Relaxed structures: In0.625Ga0.375As0.5625P0.4375/In0.25Al0.6875Ga0.0625As on InP(001)

Each layer is strained to the substrate's lattice, and an alloy is one quasirandom cell.

A superlattice of the two layers (Al16As36Ga10In22P12), relaxed in r2SCAN:
96
Lattice="8.3226 0 0 0 8.3226 0 0 0 34.2707" pbc="T T T"
In 8.245 8.307 0.713
In 8.282 4.161 0.823
In 4.243 8.307 0.812
In 4.202 4.162 0.92
As 2.051 0.08 2.219
P 2.049 4.066 2.307
P 6.28 8.3 2.328
P 6.277 4.181 2.419
Ga 6.298 2.04 3.611
Ga 2.019 2.083 3.634
In 2.029 6.228 3.689
Ga 6.303 6.284 3.655
As 4.17 2.002 4.934
P 8.307 1.997 4.942
As 4.283 6.321 5.051
P 8.2 6.328 5.071
Ga 8.279 0.038 6.339
Ga 4.197 0.033 6.416
In 8.241 4.122 6.4
In 4.243 4.127 6.48
As 2.055 8.318 7.692
As 6.262 0.1 7.815
As 2.056 4.18 7.882
P 6.269 4.065 7.993
In 2.068 2.034 9.336
Ga 6.26 2.093 9.291
In 6.289 6.239 9.347
In 2.023 6.301 9.387
As 4.285 2.069 10.743
As 8.202 2.065 10.777
As 4.17 6.249 10.88
P 8.304 6.249 10.906
In 4.256 0.045 12.384
In 4.199 4.11 12.385
In 8.286 4.153 12.365
In 8.234 8.321 12.371
As 2.083 0.118 13.829
P 2.079 4.046 13.808
P 6.245 4.158 13.915
P 6.245 0.006 13.963
Ga 2.055 2.136 15.224
Ga 6.268 2.097 15.211
In 2.082 6.196 15.199
Ga 6.254 6.23 15.186
P 8.317 2.101 16.474
P 8.21 6.231 16.501
As 4.169 2.107 16.619
As 4.282 6.224 16.665
In 8.278 0.006 17.935
Al 4.197 0.005 17.97
Al 4.207 4.164 18.035
In 8.267 4.165 17.97
As 2.175 8.223 19.343
As 2.158 4.266 19.391
As 6.136 0.02 19.479
As 6.155 4.149 19.544
In 2.12 2.065 20.82
Al 2.119 6.265 20.822
Al 6.203 6.268 20.846
Al 6.201 2.061 20.876
As 0.005 6.347 22.142
As 8.237 1.984 22.236
As 4.155 6.247 22.263
As 4.247 2.081 22.356
Al 4.173 4.179 23.659
In 8.31 4.185 23.66
Al 4.172 8.309 23.657
Al 8.311 8.308 23.654
As 2.095 8.318 25.011
As 6.228 8.311 25.035
As 2.19 4.165 25.102
As 6.129 4.171 25.129
Ga 2.132 2.058 26.424
Al 6.198 2.058 26.427
Al 2.133 6.264 26.422
Al 6.197 6.263 26.425
As 0.002 2.071 27.69
As 8.32 6.248 27.651
As 4.166 2.056 27.888
As 4.173 6.267 27.855
Al 4.169 4.18 29.222
In 8.31 4.178 29.23
Al 4.171 8.302 29.277
In 8.304 8.302 29.258
As 6.133 4.166 30.712
As 2.183 4.258 30.659
As 2.175 8.22 30.699
As 6.139 8.311 30.768
In 2.125 2.091 32.133
Al 6.201 2.1 32.079
Al 2.12 6.224 32.128
Al 6.2 6.214 32.113
As 8.314 6.201 33.418
As 8.2 2.107 33.476
As 4.167 6.204 33.528
As 4.294 2.106 33.589
